Relaxed surfaces of Al2MgGeAs4 (Pmn21)

Miller indices refer to the conventional cell with roughly a = 8.1 Å, b = 7.0 Å, c = 6.6 Å. A slab's termination, or an adsorbate's site, needn't be the most stable one. Unless it was free, the lattice is the bulk crystal's, which may come from another functional.

A (010) slab (8 Al, 16 As, 4 Ge and 4 Mg atoms), relaxed in r2SCAN+rVV10:
32
Lattice="6.6426 0 0 0 8.1577 0 0 0 26.0345" pbc="T T F"
As 3.78 0 6.824
As 4.222 4.079 7.351
Mg 6.205 0 7.53
Ge 6.447 4.079 7.951
Al 3.451 1.885 8.303
Al 3.451 6.272 8.303
As 0.936 2.06 8.399
As 0.936 6.098 8.399
Al 0.048 2.034 10.728
As 4.228 1.961 10.653
Al 0.048 6.123 10.728
As 4.228 6.197 10.653
As 0.958 0 11.738
Ge 3.402 0 11.791
As 0.786 4.079 11.909
Mg 3.387 4.079 11.866
As 4.108 0 14.125
Mg 0.066 0 14.169
Ge 0.08 4.079 14.244
As 4.279 4.079 14.297
Al 3.369 2.044 15.307
Al 3.369 6.113 15.307
As 0.906 2.118 15.381
As 0.906 6.04 15.381
As 4.258 2.019 17.636
As 4.258 6.139 17.636
Al 0.13 2.194 17.731
Al 0.13 5.964 17.731
Ge 3.125 0 18.083
Mg 2.883 4.079 18.505
As 0.901 0 18.684
As 0.458 4.079 19.211

A (010) slab (8 Al, 16 As, 4 Ge and 4 Mg atoms), relaxed in r2SCAN+rVV10:
32
Lattice="6.6426 0 0 0 8.1577 0 0 0 25.9624" pbc="T T F"
As 4.077 1.95 6.959
As 4.077 6.208 6.959
Al 6.297 2.014 7.731
Al 6.297 6.143 7.731
As 0.949 0 8.056
Ge 3.436 0 8.221
Mg 3.465 4.079 8.33
As 0.806 4.079 8.42
Mg 0.075 0 10.577
As 4.098 0 10.596
Ge 0.055 4.079 10.772
As 4.261 4.079 10.828
Al 3.393 2.017 11.822
As 0.925 2.104 11.841
As 0.925 6.053 11.841
Al 3.393 6.141 11.822
As 4.246 1.974 14.122
Al 0.072 2.062 14.14
Al 0.072 6.096 14.14
As 4.246 6.183 14.122
As 0.94 0 15.134
Ge 3.376 0 15.19
As 0.777 4.079 15.366
Mg 3.397 4.079 15.386
As 4.127 0 17.542
Mg 0.143 0 17.632
Ge 0.115 4.079 17.741
As 4.271 4.079 17.906
Al 2.975 2.064 18.232
Al 2.975 6.093 18.232
As 0.755 2.129 19.004
As 0.755 6.029 19.004

A (100) slab (8 Al, 16 As, 4 Ge and 4 Mg atoms), relaxed in r2SCAN+rVV10 with the first 16 atoms held:
32
Lattice="6.6426 0 0 0 6.9545 0 0 0 28.6755" pbc="T T F"
Mg 0.009 1.11 11.239
As 4.049 1.097 11.239
As 0.885 5.627 11.239
Ge 3.32 5.728 11.239
As 4.178 4.611 13.199
Al 3.319 2.32 13.259
Al 6.64 4.634 13.298
As 0.856 2.344 13.358
Ge 6.641 1.226 15.318
As 4.206 1.328 15.318
Mg 3.331 5.844 15.318
As 0.728 5.857 15.318
As 0.856 2.344 17.278
Al 6.64 4.634 17.338
Al 3.319 2.32 17.377
As 4.178 4.611 17.437
As 4.185 1.446 7.036
As 0.552 5.726 6.984
Mg 3.062 6.121 7.478
Ge 6.352 0.854 7.658
As 0.881 2.372 9.063
Al 6.63 4.67 9.139
Al 3.365 2.28 9.18
As 4.157 4.602 9.269
As 4.063 1.095 19.405
As 0.878 5.673 19.384
Ge 3.336 5.698 19.435
Mg 0.063 1.18 19.543
Al 2.94 2.614 20.97
Al 6.481 4.139 20.952
As 4.152 4.675 21.49
As 0.788 2.187 21.856

A (110) slab (8 Al, 16 As, 4 Ge and 4 Mg atoms), relaxed in r2SCAN+rVV10:
32
Lattice="6.6426 0 0 0 10.7198 0 0 0 23.9481" pbc="T T F"
As 0.628 2.52 6.977
As 4.192 10.515 7.448
Mg 3.109 2.117 7.542
Al 6.418 0.505 7.969
As 0.827 6.178 8.298
Ge 0.129 3.919 8.886
As 4.287 3.927 8.991
Al 3.101 6.018 9.043
As 0.947 9.807 9.543
Ge 3.388 9.988 9.643
Al 0.073 7.59 10.163
As 4.249 7.772 10.183
Al 3.394 3.032 11.124
As 0.921 3.127 11.051
Mg 0.096 0.67 11.436
As 4.117 0.702 11.507
As 0.795 6.914 12.442
Mg 3.418 6.945 12.512
Al 0.073 4.583 12.824
As 4.242 4.489 12.897
Al 3.395 0.026 13.785
As 0.927 10.563 13.765
Ge 0.067 8.348 14.305
As 4.269 8.528 14.406
Al 6.422 1.597 14.905
As 0.965 3.689 14.957
Ge 3.45 3.697 15.062
As 4.148 1.438 15.65
Al 3.097 7.111 15.979
Mg 6.43 5.499 16.406
As 0.871 7.821 16.5
As 3.949 5.095 16.971

A (210) slab (12 Al, 24 As, 6 Ge and 6 Mg atoms), relaxed in r2SCAN+rVV10:
48
Lattice="6.6426 0 0 0 16.1248 0 0 0 22.7002" pbc="T T F"
As 0.826 3.186 6.797
As 0.854 14.955 7.028
As 0.564 7.1 7.078
As 0.779 11.026 7.152
Mg 3.056 6.985 7.627
Al 2.911 2.992 7.795
Ge 2.997 15.077 7.805
Al 3.05 11.104 7.878
Mg 0.162 1.097 8.18
As 4.292 13.134 8.228
Al 0.18 4.997 8.3
As 4.144 0.955 8.42
Ge 0.115 9.042 8.427
Al 0.16 13.051 8.411
As 4.29 4.877 8.517
As 4.269 9.124 8.481
As 0.923 0.957 10.73
As 0.952 4.869 10.668
As 0.914 9.123 10.732
Al 3.397 0.994 10.829
Ge 3.389 4.909 10.784
Al 3.374 8.989 10.781
As 0.819 13.12 10.788
Mg 3.447 13.102 10.795
Al 0.075 2.942 11.872
As 4.14 6.94 11.912
Mg 0.126 6.958 11.906
Al 0.053 11.071 11.919
Ge 0.068 15.151 11.916
As 4.244 2.979 11.97
As 4.235 10.937 11.968
As 4.274 15.191 12.032
As 0.948 10.937 14.22
As 0.969 15.183 14.183
As 0.822 2.981 14.281
Al 3.482 7.009 14.289
Ge 3.437 11.018 14.273
Al 3.501 15.063 14.4
Mg 3.483 2.838 14.52
As 0.971 6.926 14.472
Al 6.372 8.956 14.823
Al 6.233 0.943 14.906
Ge 6.318 4.984 14.895
Mg 6.378 13.075 15.073
As 4.1 9.034 15.549
As 3.885 12.96 15.622
As 4.175 5.105 15.672
As 4.147 0.749 15.903

A (230) slab (24 Al, 48 As, 12 Ge and 12 Mg atoms), relaxed in r2SCAN+rVV10:
96
Lattice="6.6426 0 0 0 28.1496 0 0 0 26.4353" pbc="T T F"
As 4.167 0.396 6.992
As 0.607 3.156 7.056
As 0.857 24.102 7.092
As 4.27 21.659 7.257
Mg 3.091 2.672 7.532
Al 6.385 1.003 7.665
Al 3.165 23.736 7.79
Ge 6.515 22.098 7.852
As 3.837 17.95 8.831
As 0.817 6.521 9.04
As 4.192 10.951 9.025
As 0.923 27.495 8.999
As 0.662 13.691 9.076
Ge 3.37 27.628 9.053
Ge 0.112 4.193 9.191
Al 3.488 20.293 9.222
As 0.962 20.507 9.189
Al 0.051 25.223 9.182
As 4.233 25.34 9.186
As 4.27 4.182 9.286
Mg 6.271 18.234 9.442
Mg 3.165 13.247 9.559
Al 3.093 6.232 9.744
Al 6.427 11.528 9.656
As 0.947 9.839 10.95
As 4.102 0.543 11.132
Ge 3.388 10.015 11.081
Al 3.391 17.086 11.052
Mg 0.074 0.546 11.185
Al 3.375 2.911 11.219
As 0.906 3.012 11.164
Al 0.071 7.54 11.154
As 4.246 7.733 11.197
Ge 0.063 14.644 11.213
As 4.233 21.59 11.203
Al 0.054 21.677 11.221
As 0.79 24.045 11.239
As 4.258 14.779 11.344
As 0.914 16.918 11.259
Mg 3.4 24.046 11.309
Mg 0.087 11.032 13.11
As 4.225 18.175 13.127
As 0.965 20.367 13.067
Al 0.06 4.049 13.209
As 4.23 3.994 13.234
As 4.108 11.088 13.176
As 0.909 13.517 13.201
Al 3.382 13.462 13.226
Al 0.045 18.08 13.225
Ge 3.407 20.437 13.164
Al 3.367 27.581 13.21
As 0.787 6.423 13.259
Mg 3.409 6.479 13.325
Ge 0.086 25.224 13.271
As 0.904 27.486 13.309
As 4.287 25.294 13.368
As 0.937 2.732 15.092
Mg 0.079 21.615 15.127
As 4.235 0.593 15.176
Ge 3.385 2.867 15.222
As 0.924 9.778 15.238
Al 0.053 14.6 15.216
As 4.112 21.615 15.197
Al 3.375 23.984 15.214
As 0.912 24.071 15.232
Al 3.393 9.971 15.282
As 4.228 14.499 15.272
As 0.781 16.968 15.304
Mg 3.396 16.965 15.25
Al 0.07 0.425 15.383
Ge 0.067 7.496 15.355
As 4.269 7.672 15.485
Al 6.414 11.279 16.692
Al 3.105 5.983 16.779
Mg 6.486 4.264 16.876
Mg 2.949 27.427 16.994
As 0.949 13.329 17.15
Ge 3.434 13.318 17.244
As 0.911 20.321 17.249
As 4.283 25.154 17.246
Al 0.167 25.368 17.213
Al 3.373 20.438 17.253
As 3.984 3.82 17.36
As 0.87 6.56 17.411
As 4.138 10.99 17.396
Ge 0.048 18.033 17.383
As 4.244 18.166 17.437
As 0.515 27.711 17.604
Al 6.486 21.925 18.645
Ge 3.194 23.563 18.584
Al 3.064 16.508 18.77
Mg 6.412 14.839 18.903
As 0.949 24.002 19.178
As 4.178 21.558 19.343
As 3.928 14.355 19.38
As 0.846 17.115 19.443

A (120) slab (16 Al, 32 As, 8 Ge and 8 Mg atoms), relaxed in r2SCAN+rVV10:
64
Lattice="6.6426 0 0 0 17.7359 0 0 0 26.4589" pbc="T T F"
As 4.271 1.409 7.184
As 0.858 3.85 7.287
As 4.173 8.286 7.689
Ge 6.516 1.777 7.825
Al 3.166 3.414 7.945
As 0.643 11.002 8.061
As 3.826 15.278 8.317
Al 6.398 8.799 8.406
Mg 3.148 10.516 8.491
As 0.96 0.04 8.969
Mg 6.259 15.497 8.957
Al 3.484 17.561 8.977
Al 0.053 4.728 9.492
As 4.235 4.849 9.512
As 0.927 7.006 9.564
Ge 3.375 7.141 9.635
Ge 0.048 11.719 10.297
As 4.242 11.834 10.432
Al 3.383 14.162 10.423
As 0.903 13.971 10.6
As 4.231 0.878 11.095
Al 0.053 0.96 11.125
As 0.789 3.313 11.398
Mg 3.4 3.31 11.465
As 4.094 7.973 11.824
Mg 0.065 7.937 11.873
As 0.896 10.383 12.143
Al 3.363 10.327 12.167
As 4.221 14.995 12.613
Al 0.043 14.877 12.705
As 0.962 17.171 12.805
Ge 3.404 17.237 12.907
Ge 0.083 4.251 13.552
As 4.284 4.317 13.654
As 0.9 6.494 13.846
Al 3.364 6.611 13.753
As 4.218 11.105 14.316
Al 0.041 11.161 14.292
As 0.773 13.515 14.635
Mg 3.387 13.551 14.586
Mg 0.079 0.442 14.994
As 4.11 0.439 15.061
Al 3.374 2.793 15.334
As 0.91 2.875 15.364
As 4.224 7.517 15.859
Al 0.062 7.326 16.036
As 0.921 9.655 16.027
Ge 3.369 9.769 16.162
Ge 0.054 14.347 16.823
As 4.248 14.482 16.895
As 0.914 16.639 16.946
Al 3.374 16.76 16.967
As 4.281 3.712 17.489
Al 0.163 3.927 17.482
Mg 2.937 5.991 17.502
Mg 6.469 10.972 17.968
As 0.505 6.211 18.142
Al 3.077 12.689 18.052
As 3.964 10.486 18.398
Al 6.487 0.338 18.514
Ge 3.195 1.975 18.634
As 0.851 13.202 18.77
As 4.179 17.638 19.172
As 0.95 2.343 19.275

A (100) slab (16 Al, 32 As, 8 Ge and 8 Mg atoms), relaxed in r2SCAN+rVV10:
64
Lattice="6.6426 0 0 0 13.909 0 0 0 30.7945" pbc="T T F"
As 0.807 9.137 6.865
As 4.184 11.625 7.247
Al 2.929 9.615 7.776
Al 6.49 11.067 7.811
As 3.873 1.209 9.011
As 0.879 5.495 9.124
Mg 0.148 7.997 9.129
As 4.124 8.105 9.324
As 0.933 12.638 9.312
Ge 3.417 12.761 9.273
Mg 6.364 0.999 9.529
Ge 3.033 6.016 9.762
As 4.256 4.547 11.147
Al 3.351 2.223 11.165
Al 0.101 4.697 11.303
As 4.226 11.614 11.272
As 0.879 2.369 11.387
As 0.891 9.291 11.35
Al 3.367 9.338 11.384
Al 0.051 11.607 11.379
As 4.232 1.371 13.314
Mg 3.405 5.786 13.343
Ge 0.06 8.19 13.339
Ge 0.023 1.249 13.354
As 0.791 5.866 13.36
As 4.261 8.238 13.375
As 0.771 12.835 13.399
Mg 3.374 12.837 13.384
As 0.893 2.352 15.317
As 0.911 9.315 15.303
Al 3.353 2.31 15.393
Al 0.051 4.646 15.375
Al 3.372 9.263 15.419
Al 0.032 11.599 15.401
As 4.232 4.594 15.492
As 4.215 11.557 15.478
Mg 0.053 1.072 17.41
As 4.093 1.074 17.396
As 0.94 5.671 17.419
As 4.113 8.043 17.434
Ge 3.344 12.66 17.441
Ge 3.381 5.719 17.455
Mg 0.084 8.123 17.451
As 0.91 12.538 17.481
Al 3.372 2.302 19.416
Al 0.046 4.571 19.41
As 4.213 4.618 19.444
As 4.201 11.54 19.408
As 0.905 2.295 19.522
Al 3.422 9.212 19.491
As 0.935 9.362 19.647
Al 0.03 11.686 19.63
Ge 6.354 7.893 21.033
Mg 3.043 12.91 21.265
Ge 0.095 1.148 21.521
As 4.255 1.271 21.483
As 0.803 5.804 21.47
Mg 3.47 5.912 21.666
As 4.2 8.414 21.67
As 0.551 12.7 21.783
Al 3.169 2.842 22.983
Al 6.25 4.294 23.018
As 0.863 2.284 23.548
As 4.128 4.772 23.929
